Relaxed surfaces of TaTi2Si2 (P4/mbm)

Miller indices refer to the conventional cell with roughly a = 6.6 Å, c = 3.4 Å. A slab's termination, or an adsorbate's site, needn't be the most stable one. Unless it was free, the lattice is the bulk crystal's, which may come from another functional.

A (211) slab (40 Si, 20 Ta and 40 Ti atoms), relaxed in r2SCAN:
100
Lattice="9.5391 0 0 -4.6836 14.1933 0 0 0 26.1288" pbc="T T F"
Ta 0.359 0.113 7.835
Si 2.937 2.906 8.201
Si 6.572 6.496 8.178
Si 5.364 9.993 8.187
Si -0.552 13.58 8.159
Ti 1.98 13.175 8.336
Ti -0.456 6.061 8.37
Si 7.703 1.387 8.564
Ti 4.458 5.081 8.614
Ti -2.681 12.162 8.628
Ta 7.217 3.988 8.686
Si 0.553 8.497 8.654
Ti 2.724 9.919 8.71
Ta 0.142 11.083 8.696
Si 4.235 12.045 8.669
Ti 0.305 2.794 8.797
Si 1.828 4.896 8.76
Ti 5.093 1.732 9.034
Ti -2.037 8.822 9.056
Ta 2.384 0.791 9.619
Ta 4.899 7.911 9.672
Ti 2.093 6.931 10.345
Ti 4.539 14.022 10.406
Si 6.614 0.243 10.531
Si 5.45 3.748 10.548
Si -0.494 7.345 10.552
Si -1.663 10.84 10.554
Ta 0.083 4.757 10.816
Ti 6.885 5.977 10.77
Ti 5.248 10.666 10.846
Ta 2.501 11.846 10.791
Ti -0.228 13.068 10.762
Ti 2.837 3.549 10.852
Si 4.254 5.763 11.078
Si 3.121 9.267 11.074
Si -2.829 12.844 11.131
Si 0.707 2.182 11.155
Ti 7.615 2.554 11.191
Ti 0.49 9.657 11.201
Ta 4.835 1.603 11.939
Ta -2.271 8.699 11.952
Ti 2.108 0.635 12.712
Ti 4.536 7.731 12.672
Si 9.038 1.002 12.805
Si 7.872 4.558 12.775
Si 1.927 8.095 12.77
Si 0.758 11.655 12.776
Ti -0.223 6.749 13.022
Ti 2.199 13.85 13.014
Ti 5.251 4.353 13.107
Ta 2.514 5.551 13.064
Ti -1.855 11.446 13.115
Ta 4.941 12.648 13.064
Si 5.528 10.1 13.324
Si 3.1 3.008 13.358
Si 6.695 6.544 13.354
Ti 2.919 10.468 13.417
Si -0.414 13.64 13.353
Ti 0.491 3.371 13.457
Ta 7.298 2.404 14.177
Ta 0.193 9.499 14.189
Ti 4.537 1.445 14.928
Ti -2.588 8.548 14.938
Si 4.321 8.921 14.974
Si 3.173 12.452 14.997
Si 1.907 1.836 15.055
Si 0.773 5.339 15.05
Ti 9.318 0.437 15.282
Ta 4.944 6.345 15.313
Ti 2.191 7.553 15.276
Ta -2.157 13.449 15.338
Ti 7.681 5.125 15.359
Ti 0.571 12.228 15.366
Si 6.69 0.262 15.575
Si 5.522 3.757 15.577
Si -0.422 7.354 15.581
Si -1.587 10.86 15.598
Ti 5.344 11.273 15.723
Ti 2.935 4.171 15.784
Ta 0.129 3.191 16.457
Ta 2.643 10.311 16.509
Ti 7.065 2.281 17.073
Ti -0.066 9.37 17.095
Ti 4.722 8.308 17.331
Ta 4.886 0.019 17.433
Ti 2.304 1.184 17.419
Si 3.2 6.206 17.369
Ta -2.189 7.114 17.443
Si 4.474 2.605 17.475
Ti 0.57 6.022 17.515
Ti 3.025 13.133 17.501
Si -3.891 13.251 17.46
Si -2.676 9.715 17.565
Ti 5.483 5.041 17.759
Ti -1.637 12.121 17.793
Si -0.337 1.11 17.942
Si 2.09 8.196 17.928
Si 7.994 4.606 17.95
Si 0.896 11.715 17.97
Ta 4.669 10.989 18.294

A (211) slab (20 Si, 10 Ta and 20 Ti atoms), relaxed in r2SCAN with the first 17 atoms held:
50
Lattice="7.5004 0 0 -3.0876 9.0255 0 0 0 25.3938" pbc="T T F"
Ta 2.869 6.113 11.206
Ti 4.669 3.826 11.942
Si -0.902 8.013 12.046
Si 5.164 1.233 12.056
Ta -0.109 2.619 12.329
Ti 4.047 8.654 12.289
Ti 0.147 5.61 12.37
Si 2.118 4.005 12.603
Si 5.096 6.251 12.613
Ti 2.612 1.413 12.717
Ta 1.325 8.151 13.452
Ti 3.126 5.864 14.187
Si 0.642 1.026 14.292
Si 3.62 3.271 14.302
Ti 5.591 1.666 14.535
Ta 5.847 4.657 14.575
Ti -1.396 7.648 14.616
Si 5.192 6.158 7.443
Si 2.263 3.878 7.457
Ti -2.733 8.677 7.633
Ti -0.285 4.607 7.882
Si 2.141 8.839 7.917
Ti 3.209 1.429 7.989
Si 0.731 2.183 8.033
Ta -0.17 7.614 7.97
Ti 2.68 6.282 8.322
Ta 4.389 4.111 8.937
Ti 6.219 1.777 9.62
Si 0.641 5.981 9.811
Si 3.576 8.224 9.813
Ti -1.931 6.627 10.04
Ta 1.434 0.577 10.082
Ti 1.69 3.576 10.122
Si -0.873 4.205 10.349
Si 3.679 1.995 10.36
Ti 1.07 8.406 10.465
Si 0.601 6.043 14.855
Si 3.54 8.28 14.852
Ti 1.062 3.453 14.993
Ta 2.839 1.205 15.79
Ti 1.516 7.96 16.361
Ti 4.085 3.839 16.642
Si -0.912 3.086 16.723
Ta 4.352 6.674 16.712
Ti 0.053 0.638 16.78
Si 2.041 5.389 16.833
Ti -0.581 5.588 17.049
Si 5.024 1.349 17.191
Si -0.999 8.113 17.224
Ta 1.54 2.907 17.563

A (201) slab (20 Si, 10 Ta and 20 Ti atoms), relaxed in r2SCAN:
50
Lattice="6.6841 0 0 0 9.5391 0 0 0 25.6403" pbc="T T F"
Si 4.234 2.959 7.338
Si 5.792 7.729 7.338
Ti 4.534 0.319 7.811
Ti 5.492 5.089 7.811
Ta 6.642 2.529 8.224
Ta 3.385 7.299 8.224
Si 2.468 1.807 8.447
Si 0.874 6.577 8.447
Ti 2.209 4.396 8.478
Ti 1.133 9.165 8.478
Si 5.86 0.697 9.862
Si 4.166 5.467 9.862
Ti 4.457 2.824 10.067
Ti 5.569 7.593 10.067
Ta 3.334 0.073 10.396
Ta 0.008 4.842 10.396
Ti 1.188 2.117 10.789
Ti 2.154 6.887 10.789
Si 2.501 4.275 11.052
Si 0.841 9.044 11.052
Si 5.845 3.106 12.215
Si 4.181 7.876 12.215
Ti 5.537 0.487 12.458
Ti 4.489 5.256 12.458
Ta 3.342 2.514 12.82
Ta 0 7.283 12.82
Ti 1.147 4.541 13.182
Ti 2.195 9.31 13.182
Si 0.839 1.921 13.425
Si 2.503 6.691 13.425
Si 4.183 0.753 14.588
Si 5.843 5.522 14.588
Ti 5.496 2.91 14.851
Ti 4.53 7.68 14.851
Ta 6.676 0.185 15.244
Ta 3.35 4.955 15.244
Ti 2.227 2.204 15.573
Ti 1.115 6.973 15.573
Si 0.824 4.33 15.778
Si 2.518 9.1 15.778
Ti 4.475 0.632 17.163
Si 4.216 3.22 17.193
Ti 5.551 5.401 17.163
Si 5.81 7.99 17.193
Ta 0.043 2.498 17.416
Ta 3.299 7.268 17.416
Ti 2.15 4.708 17.83
Ti 1.192 9.478 17.83
Si 2.45 2.068 18.302
Si 0.892 6.838 18.302

A (111) slab (32 Si, 16 Ta and 32 Ti atoms), relaxed in r2SCAN:
80
Lattice="9.4527 0 0 0 11.6478 0 0 0 25.9462" pbc="T T F"
Si 5.926 5.882 7.449
Si 8.253 5.882 7.449
Ti 2.363 2.461 8.015
Ti 7.09 8.132 7.984
Si 7.09 10.761 8.009
Si 2.363 4.977 8.083
Ti 5.46 0.942 8.935
Ti 8.719 0.942 8.935
Ta 0.058 4.041 8.876
Ta 4.669 4.041 8.876
Ti 0.692 6.829 8.86
Ti 4.034 6.829 8.86
Ta 4.786 9.86 8.932
Ta 9.393 9.86 8.932
Si 7.09 2.982 9.241
Si 2.363 8.865 9.191
Ti 7.09 5.53 9.831
Ti 2.363 11.381 9.821
Si 1.162 2.056 10.196
Si 3.565 2.056 10.196
Si 5.895 7.89 10.226
Si 8.285 7.89 10.226
Ti 7.09 10.238 10.628
Ti 2.363 4.386 10.655
Si 7.09 1.141 10.912
Si 2.363 6.959 10.869
Ta 0.005 0.137 11.583
Ta 4.721 0.137 11.583
Ti 5.465 3.07 11.583
Ti 8.714 3.07 11.583
Ta 0 5.963 11.591
Ta 4.726 5.963 11.591
Ti 0.746 8.897 11.57
Ti 3.98 8.897 11.57
Si 7.09 5.018 12.299
Si 2.363 10.85 12.293
Ti 2.363 1.74 12.541
Ti 7.09 7.557 12.566
Si 1.17 4.046 12.974
Si 3.556 4.046 12.974
Si 5.896 9.872 12.972
Si 8.283 9.872 12.972
Ti 7.09 0.529 13.405
Ti 2.363 6.361 13.38
Si 2.363 8.9 13.647
Si 7.09 3.068 13.654
Ta 4.731 2.133 14.363
Ta 9.448 2.133 14.363
Ti 5.472 5.021 14.377
Ti 8.707 5.021 14.377
Ta 0 7.954 14.355
Ta 4.726 7.954 14.355
Ti 0.739 10.848 14.363
Ti 3.988 10.848 14.363
Si 2.363 1.129 15.034
Si 7.09 6.959 15.077
Ti 2.363 3.68 15.318
Ti 7.09 9.531 15.291
Si 1.168 6.027 15.72
Si 3.558 6.027 15.72
Si 5.888 0.214 15.75
Si 8.291 0.214 15.75
Ti 7.09 2.537 16.125
Ti 2.363 8.388 16.115
Si 2.363 10.936 16.706
Si 7.09 5.053 16.756
Ti 0.734 1.328 17.011
Ti 3.992 1.328 17.011
Ta 0.06 4.058 17.015
Ta 4.667 4.058 17.015
Ti 5.419 7.089 17.086
Ti 8.76 7.089 17.086
Ta 4.784 9.877 17.07
Ta 9.395 9.877 17.07
Si 2.363 3.157 17.937
Si 7.09 8.941 17.864
Ti 7.09 11.457 17.931
Ti 2.363 5.785 17.962
Si 1.199 8.036 18.497
Si 3.527 8.036 18.497

A (221) slab (24 Si, 12 Ta and 24 Ti atoms), relaxed in r2SCAN:
60
Lattice="9.4527 0 0 4.7264 8.2859 0 0 0 26.5461" pbc="T T F"
Si 7.022 3.356 7.314
Ti 5.485 5.358 7.761
Ti 7.058 1.012 8.198
Si 10.61 6.941 8.345
Si 12.981 6.968 8.292
Ta 4.759 2.896 8.514
Ta 9.313 3.154 8.602
Ti 11.946 4.671 8.928
Si 2.283 2.112 9.069
Si 7.129 6.424 9.337
Ti 0.666 0.064 9.441
Ti 4.055 0.125 9.443
Ti 7.072 3.885 10
Ta 9.48 5.628 10.273
Si 5.895 1.553 10.403
Si 8.296 1.562 10.364
Ta 4.728 5.674 10.368
Ti 11.828 7.511 10.709
Si 2.354 0.869 11.281
Ti 3.968 2.932 11.337
Ti 10.2 2.938 11.323
Si 11.808 5.035 11.369
Ti 7.081 6.672 11.922
Ta 4.719 0.182 12.289
Ta 9.454 0.195 12.288
Si 5.905 4.339 12.316
Si 8.29 4.355 12.312
Ti 7.097 2.022 12.701
Si 11.818 7.817 13.246
Si 2.361 3.659 13.3
Ti 4.001 5.739 13.255
Ti 10.178 5.738 13.291
Ti 2.356 1.169 13.845
Si 5.89 7.121 14.234
Si 8.274 7.138 14.23
Ta 4.734 3.009 14.257
Ta 9.451 2.996 14.258
Ti 7.098 4.805 14.624
Ti 5.485 0.259 15.209
Ti 8.706 0.253 15.223
Si 11.824 6.442 15.177
Si 7.098 2.322 15.265
Ti 2.351 3.965 15.838
Si 3.558 1.638 16.143
Si 1.157 1.629 16.182
Ta 9.451 5.803 16.178
Ta 4.699 5.849 16.273
Ti 7.107 7.592 16.546
Ti 5.397 3.066 17.103
Ti 8.786 3.127 17.105
Si 7.05 5.052 17.209
Si 7.17 1.079 17.477
Ti 11.686 6.806 17.618
Ta 0.14 0.037 17.944
Ta 4.694 0.294 18.032
Si 3.569 4.535 18.201
Ti 2.395 2.179 18.348
Si 10.651 4.509 18.254
Ti 8.694 6.119 18.785
Si 7.158 8.121 19.232
